Relaxed structures: I4/mmm Hf3Te2(001) on Fm-3m Cu(100)

1 cell of Hf3Te2(001) on 2 of Cu(100), with [100] along [001]; the film is strained by −3.0% and −3.0% in the plane and +2.0% along its normal. The learned potential PET-MAD placed the film on the substrate, for up to three pairs of terminations. DFT then relaxed up to 6 Å on each side of the interface, with the rest of the substrate held and the rest of the film rigid, and the same atoms of each slab alone.

The interface (14 Cu, 6 Hf and 4 Te atoms), relaxed in r2SCAN+rVV10:
24
Lattice="2.5239 2.5239 0 -2.5239 2.5239 0 0 0 43.2" pbc="T T F"
Cu 0 2.523 7.423
Cu 0 5.047 7.423
Cu -1.263 3.784 9.141
Cu 1.261 3.784 9.141
Cu 0.001 0.001 10.918
Cu 0.001 2.525 10.918
Cu -1.262 1.262 12.672
Cu 1.262 1.262 12.672
Cu 0 0.004 14.431
Cu 0 2.519 14.431
Cu -1.256 3.785 16.203
Cu 1.255 3.785 16.206
Cu -0.001 2.527 17.939
Cu -0.001 5.043 17.937
Te 0.046 1.248 20.316
Hf 0.045 3.772 21.699
Hf 0.045 1.247 23.46
Hf 0.044 3.77 25.215
Te 0.042 1.245 26.57
Te 0.044 3.77 29.68
Hf 0.046 1.246 31.037
Hf 0.046 3.769 32.773
Hf 0.045 1.245 34.489
Te 0.045 3.768 35.844

The strained slab of I4/mmm Hf3Te2(001) alone (6 Hf and 4 Te atoms), relaxed in r2SCAN+rVV10:
10
Lattice="2.5239 2.5239 0 -2.5239 2.5239 0 0 0 28.8" pbc="T T F"
Te 0.05 1.249 6.625
Hf 0.05 3.773 7.98
Hf 0.05 1.249 9.733
Hf 0.05 3.773 11.49
Te 0.048 1.248 12.845
Te 0.05 3.772 15.956
Hf 0.052 1.249 17.312
Hf 0.052 3.771 19.048
Hf 0.051 1.248 20.764
Te 0.05 3.771 22.12
